Relaxed structures: FrAu2CuS2

In FrAu2CuS2, every S atom was replaced by Se or Te. Each began in the structure of FrAu2CuS2, and the atoms and the lattice relaxed within its symmetry.

FrAu2CuS2 (C2/m), relaxed in PBEsol:
{"group": "C2/m", "cell": {"a": 9.289, "b": 6.197, "c": 6.024, "beta": 93.14}, "sites": [["Au", "4f", 0.25, 0.25, 0.5], ["Cu", "2d", 0, 0.5, 0.5], ["Fr", "2a", 0, 0, 0], ["S", "4i", 0.1537, 0.5, 0.2448]]}

FrAu2CuSe2 (C2/m), relaxed in PBEsol:
{"group": "C2/m", "cell": {"a": 9.119, "b": 6.313, "c": 6.433, "beta": 95.45}, "sites": [["Au", "4f", 0.25, 0.25, 0.5], ["Cu", "2d", 0, 0.5, 0.5], ["Fr", "2a", 0, 0, 0], ["Se", "4i", 0.1482, 0.5, 0.2327]]}

FrAu2CuTe2 (C2/m), relaxed in PBEsol:
{"group": "C2/m", "cell": {"a": 7.185, "b": 7.685, "c": 8.062, "beta": 115.52}, "sites": [["Au", "4f", 0.25, 0.25, 0.5], ["Cu", "2d", 0, 0.5, 0.5], ["Fr", "2a", 0, 0, 0], ["Te", "4i", 0.1261, 0.5, 0.2553]]}

FrAu2CuSe2 (C2/m), held on the lattice of FrAu2CuS2, relaxed in r2SCAN:
{"group": "C2/m", "cell": {"a": 9.445, "b": 6.412, "c": 5.991, "beta": 93.4}, "sites": [["Au", "4f", 0.25, 0.25, 0.5], ["Cu", "2d", 0, 0.5, 0.5], ["Fr", "2a", 0, 0, 0], ["Se", "4i", 0.153, 0.5, 0.2204]]}

FrAu2CuSe2 (C2/m), held on the lattice of FrAu2CuS2, relaxed in PBEsol:
{"group": "C2/m", "cell": {"a": 9.289, "b": 6.196, "c": 6.025, "beta": 93.13}, "sites": [["Au", "4f", 0.25, 0.25, 0.5], ["Cu", "2d", 0, 0.5, 0.5], ["Fr", "2a", 0, 0, 0], ["Se", "4i", 0.1512, 0.5, 0.2157]]}
